Relaxed structures from a DFT study of these cases:
- Hf(NO3)4 adsorbed on a full inhibitor layer of acetylacetone (enol) (bound by Hacac → C5H7O2* + ½ H2; 2.7 per nm²) on bare Cu(111)
- the reaction Hf(NO3)4 → HfN4O12* (with its ring open) at a full inhibitor layer of acetylacetone (enol) (bound by Hacac → C5H7O2* + ½ H2; 2.7 per nm²) on bare Cu(111)
- Hf(NO3)4 adsorbed on a full inhibitor layer of acetylacetone (enol) (bound by Hacac → C5H7O2* + ½ H2; 2.7 per nm²), less one molecule per cell, on bare Cu(111)
- the reaction Hf(NO3)4 → HfN4O12* (with its ring open) at a full inhibitor layer of acetylacetone (enol) (bound by Hacac → C5H7O2* + ½ H2; 2.7 per nm²), less one molecule per cell, on bare Cu(111)

They can include metastable forms and reference structures, such as a clean host or a free molecule. Learned potentials proposed many of the starting structures, and made any amorphous part.

A slab (C20Cu108H28HfN4O20), relaxed in r2SCAN+rVV10 with the first 54 atoms held:
181
Lattice="13.0813 0 0 -6.5407 11.3288 0 0 0 30" pbc="T T F"
Cu 2.907 0 6
Cu 7.267 0 6
Cu 11.628 0 6
Cu 0.727 1.259 6
Cu 5.087 1.259 6
Cu 9.448 1.259 6
Cu -1.454 2.518 6
Cu 2.907 2.518 6
Cu 7.267 2.518 6
Cu 0.727 3.776 6
Cu 5.087 3.776 6
Cu 9.448 3.776 6
Cu -1.454 5.035 6
Cu 2.907 5.035 6
Cu 7.267 5.035 6
Cu -3.634 6.294 6
Cu 0.727 6.294 6
Cu 5.087 6.294 6
Cu -1.454 7.553 6
Cu 2.907 7.553 6
Cu 7.267 7.553 6
Cu -3.634 8.811 6
Cu 0.727 8.811 6
Cu 5.087 8.811 6
Cu -5.814 10.07 6
Cu -1.453 10.07 6
Cu 2.907 10.07 6
Cu 1.454 0 8.056
Cu 5.814 0 8.056
Cu 10.174 0 8.056
Cu -0.727 1.259 8.056
Cu 3.634 1.259 8.056
Cu 7.994 1.259 8.056
Cu 1.454 2.518 8.056
Cu 5.814 2.518 8.056
Cu 10.174 2.518 8.056
Cu -0.727 3.776 8.056
Cu 3.634 3.776 8.056
Cu 7.994 3.776 8.056
Cu -2.907 5.035 8.056
Cu 1.454 5.035 8.056
Cu 5.814 5.035 8.056
Cu -0.727 6.294 8.056
Cu 3.634 6.294 8.056
Cu 7.994 6.294 8.056
Cu -2.907 7.553 8.056
Cu 1.454 7.553 8.056
Cu 5.814 7.553 8.056
Cu -5.087 8.811 8.056
Cu -0.727 8.811 8.056
Cu 3.634 8.811 8.056
Cu -2.907 10.07 8.056
Cu 1.454 10.07 8.056
Cu 5.814 10.07 8.056
Cu 13.069 0.004 10.073
Cu 2.173 1.242 10.094
Cu 6.546 1.225 10.106
Cu 10.891 1.252 10.108
Cu -0.007 2.519 10.11
Cu 4.372 2.488 10.084
Cu 8.702 2.498 10.121
Cu 2.154 3.776 10.119
Cu 6.541 3.757 10.086
Cu 10.892 3.771 10.134
Cu 4.336 5.03 10.077
Cu 8.715 5.023 10.075
Cu -2.183 6.272 10.134
Cu 2.16 6.279 10.103
Cu 6.547 6.292 10.094
Cu -0.012 7.522 10.095
Cu 4.337 7.544 10.074
Cu 8.717 7.549 10.148
Cu -2.203 8.798 10.137
Cu 2.163 8.785 10.099
Cu 6.538 8.786 10.076
Cu -4.346 10.046 10.093
Cu -0.009 10.04 10.119
Cu 4.368 10.075 10.09
Cu -2.164 11.327 10.103
Cu 2.177 11.314 10.091
Cu -0.025 5.004 10.181
Cu 7.236 10.057 12.026
Cu 2.905 0.024 12.095
Cu 0.796 1.226 12.092
Cu 2.942 2.507 12.091
Cu 7.233 2.516 12.134
Cu 11.584 2.531 12.125
Cu 9.43 3.701 12.121
Cu 5.048 3.801 12.073
Cu 2.948 5.008 12.147
Cu 7.184 5.033 12.084
Cu 0.699 6.241 12.128
Cu 5.086 6.299 12.088
Cu 9.45 6.279 12.108
Cu -1.49 7.531 12.13
Cu 2.963 7.567 12.129
Cu 0.769 8.775 12.136
Cu 5.084 8.793 12.111
Cu 2.945 10.024 12.103
Cu -1.434 10.084 12.124
Cu 0.785 11.209 12.133
Cu 5.06 11.263 12.143
Cu 9.437 1.216 12.154
Cu 5.096 1.279 12.185
Cu 0.742 3.717 12.234
Cu 7.202 7.561 12.191
Cu -3.676 8.785 12.246
Cu -1.486 4.997 12.278
O 8.558 4.965 13.541
O -0.653 1.249 13.558
O 2.117 6.419 13.648
O -0.253 7.869 13.739
O -2.912 10.216 13.73
O 6.407 1.659 13.787
N 7.236 0.542 14.023
O 8.34 8.074 13.985
O 1.092 3.521 14.198
O -1.801 5.039 14.279
O 8.465 1.05 14.562
H 3.342 1.35 14.722
H 6.364 5.566 14.684
C -0.459 1.002 14.828
C 8.351 4.878 14.831
H 5.869 10.241 14.796
H 6.529 3.821 14.878
C 2.141 6.686 14.912
C -3.416 10.588 14.864
C -0.129 7.697 15.005
H 4.37 11.118 14.996
C -4.998 8.668 15.089
O 0.152 11.17 15.112
C 6.917 4.789 15.221
H 3.94 5.577 15.17
C 1.094 2.922 15.305
C 5.416 11.098 15.309
C 3.612 0.549 15.423
C -2.305 4.896 15.422
H 4.075 7.323 15.392
H 6.192 7.742 15.35
H -2.21 7.772 15.401
H 4.702 0.535 15.461
C -4.385 9.848 15.533
C 0.341 1.768 15.645
C 3.444 6.45 15.597
C 1.042 7.201 15.594
C 9.386 4.852 15.731
C -1.278 8.126 15.849
H -1.31 9.219 15.838
H 3.023 3.494 15.998
C 7.045 8.038 15.964
H 6.755 4.871 16.292
H -0.393 5.142 16.333
H 3.191 0.764 16.403
C 1.995 3.487 16.37
H 7.462 7.128 16.402
H 5.484 10.959 16.385
Hf 8.059 0.464 16.503
H -4.724 10.243 16.481
H 1.718 4.525 16.561
C -1.37 4.74 16.587
O 2.979 10.123 16.625
H 0.422 1.432 16.67
O 9.953 1.611 16.711
H 3.349 6.355 16.676
H 1.095 7.223 16.673
H -1.269 3.673 16.809
H 9.125 4.74 16.775
H 6.716 8.695 16.766
H -1.192 7.787 16.88
O 7.296 2.473 16.963
H 1.958 2.929 17.303
N 2.264 9.417 17.441
H -1.76 5.22 17.485
N 6.235 2.066 17.58
O 1.077 9.867 17.587
O 6.2 0.794 17.715
N 10.045 1.476 17.991
O 5.375 2.806 17.958
O 2.687 8.451 18.003
O 9.062 0.836 18.511
O 10.966 1.905 18.624

A slab (C20Cu108H28HfN4O20), relaxed in r2SCAN+rVV10 with the first 54 atoms held:
181
Lattice="13.0813 0 0 -6.5407 11.3288 0 0 0 30" pbc="T T F"
Cu 2.907 0 6
Cu 7.267 0 6
Cu 11.628 0 6
Cu 0.727 1.259 6
Cu 5.087 1.259 6
Cu 9.448 1.259 6
Cu -1.454 2.518 6
Cu 2.907 2.518 6
Cu 7.267 2.518 6
Cu 0.727 3.776 6
Cu 5.087 3.776 6
Cu 9.448 3.776 6
Cu -1.454 5.035 6
Cu 2.907 5.035 6
Cu 7.267 5.035 6
Cu -3.634 6.294 6
Cu 0.727 6.294 6
Cu 5.087 6.294 6
Cu -1.454 7.553 6
Cu 2.907 7.553 6
Cu 7.267 7.553 6
Cu -3.634 8.811 6
Cu 0.727 8.811 6
Cu 5.087 8.811 6
Cu -5.814 10.07 6
Cu -1.453 10.07 6
Cu 2.907 10.07 6
Cu 1.454 0 8.056
Cu 5.814 0 8.056
Cu 10.174 0 8.056
Cu -0.727 1.259 8.056
Cu 3.634 1.259 8.056
Cu 7.994 1.259 8.056
Cu 1.454 2.518 8.056
Cu 5.814 2.518 8.056
Cu 10.174 2.518 8.056
Cu -0.727 3.776 8.056
Cu 3.634 3.776 8.056
Cu 7.994 3.776 8.056
Cu -2.907 5.035 8.056
Cu 1.454 5.035 8.056
Cu 5.814 5.035 8.056
Cu -0.727 6.294 8.056
Cu 3.634 6.294 8.056
Cu 7.994 6.294 8.056
Cu -2.907 7.553 8.056
Cu 1.454 7.553 8.056
Cu 5.814 7.553 8.056
Cu -5.087 8.811 8.056
Cu -0.727 8.811 8.056
Cu 3.634 8.811 8.056
Cu -2.907 10.07 8.056
Cu 1.454 10.07 8.056
Cu 5.814 10.07 8.056
Cu 4.356 0.006 10.115
Cu 2.168 1.232 10.096
Cu 6.537 1.234 10.112
Cu 10.901 1.246 10.086
Cu -0.005 2.508 10.109
Cu 4.378 2.508 10.107
Cu 8.696 2.51 10.114
Cu 2.15 3.752 10.091
Cu 6.54 3.767 10.121
Cu 10.884 3.752 10.095
Cu 0.01 5.004 10.115
Cu 4.36 5.017 10.068
Cu 8.707 5.025 10.1
Cu -2.185 6.291 10.109
Cu 2.162 6.291 10.077
Cu 6.55 6.285 10.127
Cu -0.022 7.539 10.099
Cu 4.338 7.536 10.089
Cu 8.704 7.538 10.14
Cu -2.186 8.789 10.109
Cu 2.164 8.789 10.083
Cu 6.544 8.791 10.096
Cu -4.359 10.053 10.081
Cu 0.01 10.061 10.111
Cu 4.361 10.073 10.082
Cu 2.158 11.318 10.097
Cu 6.537 11.315 10.099
Cu 2.893 5.01 12.044
Cu 2.94 0.01 12.139
Cu 9.446 1.226 12.098
Cu 0.794 1.257 12.102
Cu 2.912 2.502 12.086
Cu 7.28 2.47 12.14
Cu 11.592 2.536 12.124
Cu 9.467 3.719 12.137
Cu 5.007 3.771 12.126
Cu -1.453 5.001 12.081
Cu 7.284 5.024 12.149
Cu 0.695 6.214 12.094
Cu -3.607 6.29 12.131
Cu 5.04 6.318 12.086
Cu 2.935 7.536 12.139
Cu -3.611 8.78 12.123
Cu 0.701 8.829 12.109
Cu 5.054 8.798 12.089
Cu 2.928 10.047 12.082
Cu 7.224 10.044 12.09
Cu -1.445 10.066 12.078
Cu 5.049 11.264 12.134
Cu 5.071 1.244 12.202
Cu -1.452 7.521 12.206
Cu 7.245 7.564 12.217
Cu 0.779 11.238 12.218
Cu 0.728 3.747 12.264
O -0.671 1.195 13.566
O 1.377 7.524 13.557
O -4.422 10.125 13.615
O 5.965 4.698 13.692
O 8.741 4.987 13.709
O 6.299 1.706 13.758
N 7.037 0.554 14.149
O 7.032 7.778 14.207
O -1.449 7.947 14.155
O 0.883 3.586 14.277
H 3.219 6.226 14.673
C 1.414 7.296 14.844
O 8.139 1.028 14.887
C 12.273 1.141 14.868
C 6.135 4.435 14.938
C -4.49 10.27 14.912
H 5.214 10.418 14.916
H 10.394 0.201 14.998
H 2.518 1.004 14.978
C 8.604 4.753 14.973
O -0.274 11.222 15.133
H 4.033 4.449 15.218
H -2.639 11.267 15.19
C 2.776 6.966 15.348
C -0.999 7.809 15.322
H 3.4 7.864 15.272
C 7.053 8.323 15.338
C 11.416 0.033 15.357
C 0.591 3.16 15.424
H -2.527 5.456 15.436
C 2.847 0.075 15.46
H 4.821 2.903 15.489
H 10.359 3.706 15.496
C 7.372 4.529 15.585
C -0.228 2.042 15.733
C 4.912 3.982 15.661
C 9.876 4.658 15.748
C 0.318 7.398 15.669
C -5.252 9.453 15.719
H 5.663 6.853 16.047
H -2.961 7.919 16.163
H 1.052 4.967 16.444
H 2.79 6.607 16.375
C 6.173 7.739 16.415
C -1.933 8.143 16.449
H 4.866 11.285 16.441
H 2.755 0.172 16.541
H 2.267 3.703 16.616
C 1.191 3.896 16.591
H 7.383 4.315 16.644
H -1.869 9.22 16.635
Hf 7.501 0.343 16.715
H 4.956 4.162 16.733
H 0.496 7.231 16.722
H 5.434 8.48 16.734
H -0.41 1.863 16.784
H 9.719 4.682 16.825
H -5.284 9.714 16.769
O 2.583 10.143 16.786
O 9.206 1.681 17.169
H 6.764 7.48 17.296
O 6.47 2.172 17.393
H -1.666 7.635 17.375
H 0.765 3.592 17.545
N 1.918 9.331 17.541
O 0.693 9.665 17.678
O 5.51 0.294 17.775
N 5.435 1.564 17.879
O 2.408 8.37 18.055
N 9.238 1.448 18.442
O 4.506 2.145 18.359
O 8.333 0.63 18.831
O 10.043 1.95 19.17

A slab (C20Cu108H28HfN4O20), relaxed in r2SCAN+rVV10 with the first 54 atoms held:
181
Lattice="13.0813 0 0 -6.5407 11.3288 0 0 0 30" pbc="T T F"
Cu 2.907 0 6
Cu 7.267 0 6
Cu 11.628 0 6
Cu 0.727 1.259 6
Cu 5.087 1.259 6
Cu 9.448 1.259 6
Cu -1.454 2.518 6
Cu 2.907 2.518 6
Cu 7.267 2.518 6
Cu 0.727 3.776 6
Cu 5.087 3.776 6
Cu 9.448 3.776 6
Cu -1.454 5.035 6
Cu 2.907 5.035 6
Cu 7.267 5.035 6
Cu -3.634 6.294 6
Cu 0.727 6.294 6
Cu 5.087 6.294 6
Cu -1.454 7.553 6
Cu 2.907 7.553 6
Cu 7.267 7.553 6
Cu -3.634 8.811 6
Cu 0.727 8.811 6
Cu 5.087 8.811 6
Cu -5.814 10.07 6
Cu -1.453 10.07 6
Cu 2.907 10.07 6
Cu 1.454 0 8.056
Cu 5.814 0 8.056
Cu 10.174 0 8.056
Cu -0.727 1.259 8.056
Cu 3.634 1.259 8.056
Cu 7.994 1.259 8.056
Cu 1.454 2.518 8.056
Cu 5.814 2.518 8.056
Cu 10.174 2.518 8.056
Cu -0.727 3.776 8.056
Cu 3.634 3.776 8.056
Cu 7.994 3.776 8.056
Cu -2.907 5.035 8.056
Cu 1.454 5.035 8.056
Cu 5.814 5.035 8.056
Cu -0.727 6.294 8.056
Cu 3.634 6.294 8.056
Cu 7.994 6.294 8.056
Cu -2.907 7.553 8.056
Cu 1.454 7.553 8.056
Cu 5.814 7.553 8.056
Cu -5.087 8.811 8.056
Cu -0.727 8.811 8.056
Cu 3.634 8.811 8.056
Cu -2.907 10.07 8.056
Cu 1.454 10.07 8.056
Cu 5.814 10.07 8.056
Cu 2.182 1.231 10.104
Cu 6.527 1.226 10.085
Cu 10.887 1.251 10.114
Cu -0.006 2.521 10.11
Cu 4.363 2.495 10.081
Cu 8.73 2.483 10.118
Cu 2.147 3.774 10.122
Cu 6.535 3.772 10.064
Cu 10.893 3.772 10.135
Cu 4.334 5.029 10.076
Cu 8.718 5.025 10.072
Cu -2.18 6.27 10.135
Cu 2.157 6.286 10.09
Cu 6.552 6.297 10.101
Cu -0.012 7.525 10.089
Cu 4.338 7.54 10.066
Cu -2.212 8.781 10.125
Cu 2.181 8.824 10.142
Cu 6.538 8.785 10.075
Cu -4.339 10.049 10.114
Cu -0.004 10.037 10.084
Cu 4.342 10.077 10.117
Cu -2.183 11.322 10.099
Cu 2.174 11.317 10.124
Cu 6.522 11.327 10.065
Cu -0.025 4.999 10.181
Cu 8.712 7.558 10.163
Cu 7.229 2.499 12.047
Cu 7.241 10.044 12.019
Cu 0.799 1.232 12.067
Cu 2.921 2.517 12.096
Cu 11.588 2.545 12.126
Cu 9.421 3.705 12.121
Cu 5.073 3.779 12.081
Cu 2.961 4.997 12.127
Cu 7.189 5.01 12.078
Cu -3.626 6.302 12.107
Cu 0.677 6.251 12.107
Cu 5.09 6.294 12.078
Cu -1.49 7.543 12.149
Cu 2.965 7.586 12.108
Cu 0.748 8.788 12.122
Cu 5.084 8.785 12.088
Cu -1.468 10.037 12.052
Cu 0.709 11.262 12.099
Cu 5.095 11.272 12.11
Cu 2.899 0.012 12.174
Cu 5.041 1.311 12.151
Cu 9.402 1.25 12.227
Cu 7.2 7.558 12.226
Cu 0.741 3.716 12.282
Cu -1.492 5.004 12.276
Cu -3.673 8.799 12.312
Cu 2.929 10.056 12.285
O -0.646 1.237 13.536
O 8.594 5.019 13.516
O 2.158 6.311 13.536
O 9.52 0.06 13.833
O -0.143 7.785 13.763
N 6.603 0.035 13.915
O -3.138 10.279 13.902
O 5.618 0.792 14.078
O 8.2 8.015 14.06
O 1.048 3.591 14.297
O -1.791 5.061 14.267
H 6.585 10.129 14.448
C -0.231 0.852 14.715
H 6.529 3.919 14.713
H 6.404 5.671 14.679
C 8.369 4.933 14.803
C 2.22 6.426 14.825
H 4.935 10.572 14.754
H 3.764 4.989 15.004
C 0.02 7.565 15.018
O 0.467 10.77 15.009
H 4.272 6.674 15.07
C -3.445 10.384 15.15
C 5.955 10.787 15.064
C 6.931 4.838 15.153
H 3.537 1.138 15.314
C 8.072 8.441 15.257
O 7.765 1.947 15.432
C 1.086 2.905 15.351
C -2.296 4.929 15.412
C 3.507 5.969 15.415
H -2.036 7.693 15.517
H 6.086 7.713 15.524
C 0.526 1.62 15.561
C 1.171 6.964 15.555
Hf 8.944 0 15.675
C 9.393 4.908 15.715
O 3.364 9.289 15.723
C -4.247 9.47 15.824
C 3.6 0.236 15.922
C -1.075 8.025 15.917
H -1.082 9.117 15.909
C 6.99 7.858 16.117
H 6.11 10.543 16.11
H 4.657 0.098 16.162
O 10.301 1.715 16.203
H 6.737 4.82 16.222
H -0.403 5.214 16.341
H 2.912 3.274 16.395
H 0.735 1.175 16.524
C 1.842 3.459 16.53
H 3.517 5.953 16.5
H 7.306 6.887 16.498
N 7.218 1.859 16.591
H 1.696 4.533 16.595
C -1.361 4.757 16.569
H 1.245 6.933 16.634
H -1.203 3.686 16.723
H 3.045 0.365 16.849
H 9.124 4.8 16.758
O 6.296 2.543 16.945
H -0.952 7.683 16.942
N 2.823 8.965 16.852
H -4.445 9.688 16.865
H 6.759 8.494 16.969
O 1.816 9.682 17.15
N 10.819 1.166 17.248
O 7.73 0.95 17.33
O 3.907 11.288 17.412
H 1.531 2.991 17.463
H -1.773 5.157 17.495
O 3.247 8.085 17.549
O 11.577 1.733 17.983

A slab (C20Cu108H28HfN4O20), relaxed in r2SCAN+rVV10 with the first 54 atoms held:
181
Lattice="13.0813 0 0 -6.5407 11.3288 0 0 0 30" pbc="T T F"
Cu 2.907 0 6
Cu 7.267 0 6
Cu 11.628 0 6
Cu 0.727 1.259 6
Cu 5.087 1.259 6
Cu 9.448 1.259 6
Cu -1.454 2.518 6
Cu 2.907 2.518 6
Cu 7.267 2.518 6
Cu 0.727 3.776 6
Cu 5.087 3.776 6
Cu 9.448 3.776 6
Cu -1.454 5.035 6
Cu 2.907 5.035 6
Cu 7.267 5.035 6
Cu -3.634 6.294 6
Cu 0.727 6.294 6
Cu 5.087 6.294 6
Cu -1.454 7.553 6
Cu 2.907 7.553 6
Cu 7.267 7.553 6
Cu -3.634 8.811 6
Cu 0.727 8.811 6
Cu 5.087 8.811 6
Cu -5.814 10.07 6
Cu -1.453 10.07 6
Cu 2.907 10.07 6
Cu 1.454 0 8.056
Cu 5.814 0 8.056
Cu 10.174 0 8.056
Cu -0.727 1.259 8.056
Cu 3.634 1.259 8.056
Cu 7.994 1.259 8.056
Cu 1.454 2.518 8.056
Cu 5.814 2.518 8.056
Cu 10.174 2.518 8.056
Cu -0.727 3.776 8.056
Cu 3.634 3.776 8.056
Cu 7.994 3.776 8.056
Cu -2.907 5.035 8.056
Cu 1.454 5.035 8.056
Cu 5.814 5.035 8.056
Cu -0.727 6.294 8.056
Cu 3.634 6.294 8.056
Cu 7.994 6.294 8.056
Cu -2.907 7.553 8.056
Cu 1.454 7.553 8.056
Cu 5.814 7.553 8.056
Cu -5.087 8.811 8.056
Cu -0.727 8.811 8.056
Cu 3.634 8.811 8.056
Cu -2.907 10.07 8.056
Cu 1.454 10.07 8.056
Cu 5.814 10.07 8.056
Cu 6.532 1.244 10.096
Cu 10.877 1.232 10.13
Cu 2.162 1.251 10.118
Cu -0.011 2.501 10.08
Cu 4.354 2.501 10.1
Cu 8.717 2.492 10.118
Cu 6.561 3.749 10.124
Cu 2.169 3.769 10.069
Cu 10.892 3.762 10.115
Cu -0.024 5.027 10.127
Cu 4.352 5.026 10.063
Cu 8.713 5.01 10.089
Cu -2.184 6.267 10.123
Cu 2.166 6.298 10.117
Cu 6.534 6.263 10.084
Cu -0.013 7.535 10.081
Cu 8.716 7.528 10.068
Cu 4.338 7.556 10.15
Cu -2.166 8.814 10.1
Cu 2.172 8.774 10.113
Cu 6.533 8.811 10.104
Cu -4.378 10.066 10.1
Cu -0.001 10.058 10.11
Cu 4.377 10.057 10.112
Cu -2.195 11.327 10.119
Cu 2.185 11.313 10.077
Cu 6.537 11.311 10.136
Cu 0.677 1.221 12.119
Cu 11.6 2.502 12.102
Cu 2.973 2.558 12.105
Cu 9.457 3.722 12.119
Cu 0.713 3.804 12.085
Cu 5.092 3.808 12.108
Cu 2.94 5.033 12.072
Cu 0.748 6.245 12.133
Cu 5.098 6.263 12.102
Cu 9.434 6.31 12.109
Cu -1.5 7.544 12.125
Cu 7.269 7.51 12.053
Cu -3.628 8.756 12.058
Cu 0.765 8.789 12.108
Cu 2.921 10.008 12.082
Cu -1.47 10.073 12.149
Cu -3.632 11.322 12.132
Cu 0.759 11.259 12.081
Cu 9.445 1.224 12.212
Cu 5.066 1.327 12.15
Cu 7.228 2.535 12.178
Cu -1.478 5.007 12.214
Cu 7.225 5.035 12.17
Cu 5.056 8.747 12.192
Cu -5.764 10.018 12.18
Cu 5.018 11.289 12.172
Cu 2.909 7.513 12.303
O 7.919 1.223 13.536
O 1.528 2.515 13.534
O 8.738 4.944 13.631
O -0.09 7.514 13.599
O 12.303 1.089 13.833
O 6.174 9.412 13.775
O -4.442 10.75 13.922
N -0.997 10.814 13.876
O 5.297 0.775 14.173
O -1.474 4.511 14.164
O 2.705 6.897 14.264
O 0.022 10.413 14.573
C 1.558 2.513 14.834
H -1.931 8.822 14.788
C 8.782 5.316 14.88
C -0.161 7.668 14.894
H 3.624 2.784 14.989
H 6.668 5.556 14.992
H 7.623 7.046 14.965
C 6.403 9.185 15.019
C -0.518 1.184 15.079
H 2.703 4.264 15.113
H 5.102 7.533 15.17
C -4.524 10.448 15.155
O 6.579 3.139 15.346
C -1.884 4.759 15.331
Hf 7.228 1.016 15.397
C 2.719 3.216 15.428
C 7.573 6.028 15.372
C 2.191 6.959 15.415
H -2.169 7.202 15.4
C -1.491 8.059 15.432
H 10.843 0.018 15.566
C 0.592 1.885 15.588
H 3.477 0.578 15.701
O 9.176 2.176 15.669
C 9.887 5.164 15.689
C 0.894 7.42 15.74
C 5.334 8.439 15.734
H 4.418 9.038 15.738
C -5.54 9.631 15.686
C 11.657 0.533 16.063
H 0.124 4.713 16.066
O 2.149 10.843 16.12
C -3.496 10.994 16.098
H -2.678 10.28 16.215
N 5.72 3.051 16.311
H 3.929 6.013 16.276
H 2.763 3.151 16.512
C -0.89 4.667 16.455
H 7.534 6.095 16.458
H -1.419 8.422 16.456
C 3.004 6.484 16.593
H 11.256 1.295 16.731
H 0.704 1.912 16.664
O 5.469 1.859 16.663
H 9.752 5.441 16.726
H 7.598 9.413 16.745
H 5.677 11.167 16.689
O 5.219 4.021 16.813
H 0.683 7.505 16.798
H 5.603 8.187 16.759
N 9.053 2.329 16.933
H -1.038 3.721 16.978
N 1.427 10.341 17.075
O 0.258 10.818 17.141
H -3.92 11.171 17.086
H -1.05 5.464 17.183
H 2.424 5.777 17.191
H 3.221 7.335 17.244
O 7.962 1.865 17.401
O 9.891 2.851 17.625
O 1.863 9.507 17.823

A slab (C20Cu108H28O8), relaxed in r2SCAN+rVV10 with the first 54 atoms held:
164
Lattice="13.0813 0 0 -6.5407 11.3288 0 0 0 25" pbc="T T F"
Cu 2.907 0 6
Cu 7.267 0 6
Cu 11.628 0 6
Cu 0.727 1.259 6
Cu 5.087 1.259 6
Cu 9.448 1.259 6
Cu -1.454 2.518 6
Cu 2.907 2.518 6
Cu 7.267 2.518 6
Cu 0.727 3.776 6
Cu 5.087 3.776 6
Cu 9.448 3.776 6
Cu -1.454 5.035 6
Cu 2.907 5.035 6
Cu 7.267 5.035 6
Cu -3.634 6.294 6
Cu 0.727 6.294 6
Cu 5.087 6.294 6
Cu -1.454 7.553 6
Cu 2.907 7.553 6
Cu 7.267 7.553 6
Cu -3.634 8.811 6
Cu 0.727 8.811 6
Cu 5.087 8.811 6
Cu -5.814 10.07 6
Cu -1.453 10.07 6
Cu 2.907 10.07 6
Cu 1.454 0 8.056
Cu 5.814 0 8.056
Cu 10.174 0 8.056
Cu -0.727 1.259 8.056
Cu 3.634 1.259 8.056
Cu 7.994 1.259 8.056
Cu 1.454 2.518 8.056
Cu 5.814 2.518 8.056
Cu 10.174 2.518 8.056
Cu -0.727 3.776 8.056
Cu 3.634 3.776 8.056
Cu 7.994 3.776 8.056
Cu -2.907 5.035 8.056
Cu 1.454 5.035 8.056
Cu 5.814 5.035 8.056
Cu -0.727 6.294 8.056
Cu 3.634 6.294 8.056
Cu 7.994 6.294 8.056
Cu -2.907 7.553 8.056
Cu 1.454 7.553 8.056
Cu 5.814 7.553 8.056
Cu -5.087 8.811 8.056
Cu -0.727 8.811 8.056
Cu 3.634 8.811 8.056
Cu -2.907 10.07 8.056
Cu 1.454 10.07 8.056
Cu 5.814 10.07 8.056
Cu 2.169 1.248 10.133
Cu 6.531 1.238 10.072
Cu 10.888 1.242 10.082
Cu -0.013 2.502 10.085
Cu 4.349 2.502 10.103
Cu 8.713 2.511 10.087
Cu 2.173 3.756 10.088
Cu 6.549 3.768 10.095
Cu 10.891 3.776 10.129
Cu -0.022 5.028 10.134
Cu 4.357 5.019 10.074
Cu 8.715 5.027 10.1
Cu -2.181 6.276 10.138
Cu 2.175 6.29 10.118
Cu 6.537 6.268 10.088
Cu -0.004 7.54 10.094
Cu 8.718 7.535 10.077
Cu -2.171 8.799 10.081
Cu 2.175 8.768 10.127
Cu 6.528 8.813 10.105
Cu -4.381 10.072 10.111
Cu 0.005 10.05 10.089
Cu 4.36 10.055 10.121
Cu -2.208 11.321 10.1
Cu 2.17 11.305 10.072
Cu 6.53 11.314 10.133
Cu 4.343 7.552 10.154
Cu 0.718 1.228 12.107
Cu 5.111 1.245 12.138
Cu 9.373 1.225 12.097
Cu 7.232 2.466 12.108
Cu 11.569 2.522 12.101
Cu 9.407 3.696 12.129
Cu 0.713 3.8 12.094
Cu 5.105 3.758 12.124
Cu 2.951 5.019 12.081
Cu -3.64 6.325 12.14
Cu 0.759 6.252 12.127
Cu 5.107 6.252 12.111
Cu 7.271 7.508 12.059
Cu -1.482 7.576 12.134
Cu -3.614 8.773 12.072
Cu 0.739 8.857 12.136
Cu -1.447 10.084 12.089
Cu 2.87 10.057 12.119
Cu 0.707 11.319 12.136
Cu 4.982 11.299 12.132
Cu 3.001 2.523 12.162
Cu -1.49 5.008 12.24
Cu 7.225 5.006 12.167
Cu 5.062 8.767 12.205
Cu -5.769 10.024 12.166
Cu -3.563 11.306 12.194
Cu 2.912 7.532 12.29
O 1.502 2.578 13.627
O -0.015 7.528 13.621
O 12.24 1.226 13.673
O 8.713 4.96 13.685
O 6.174 9.524 13.841
O -4.56 11.002 13.966
O -1.475 4.952 14.275
O 2.76 6.916 14.308
H -1.66 9.144 14.832
C 1.416 2.534 14.91
H 5.438 7.315 14.946
C -0.082 7.749 14.898
C -0.739 1.313 14.95
H 6.841 3.6 14.995
C 8.655 4.692 14.951
C 6.56 9.107 14.99
H -2.183 7.502 15.136
C -4.454 10.485 15.119
H 6.648 5.324 15.221
H 2.654 4.201 15.272
H 4.404 11.09 15.331
H 3.482 2.666 15.361
C -1.95 4.777 15.422
C 2.248 7.012 15.449
C -1.405 8.233 15.385
H -2.47 11.237 15.385
C 7.28 4.474 15.494
H 10.338 1.384 15.605
C 0.346 1.938 15.576
C 2.551 3.174 15.636
C 5.647 8.129 15.649
C -5.357 9.535 15.629
C 11.213 0.738 15.74
C 9.766 4.602 15.771
C 0.967 7.531 15.766
H 4.685 8.615 15.826
C -3.338 10.978 15.995
H 0.041 4.788 16.225
H 3.956 6.013 16.302
H 2.861 0.564 16.49
H -1.411 8.437 16.455
H 7.27 4.326 16.573
C -0.984 4.796 16.587
C 3.049 6.512 16.636
H 6.039 7.735 16.586
H -5.154 9.13 16.612
H 0.359 1.954 16.659
H 2.429 3.169 16.719
H 11.439 0.659 16.803
H 9.57 4.414 16.819
H 0.752 7.659 16.82
H -3.065 10.261 16.767
H -1.145 5.708 17.17
H 2.448 5.823 17.234
H -1.157 3.948 17.253
H 3.32 7.346 17.288
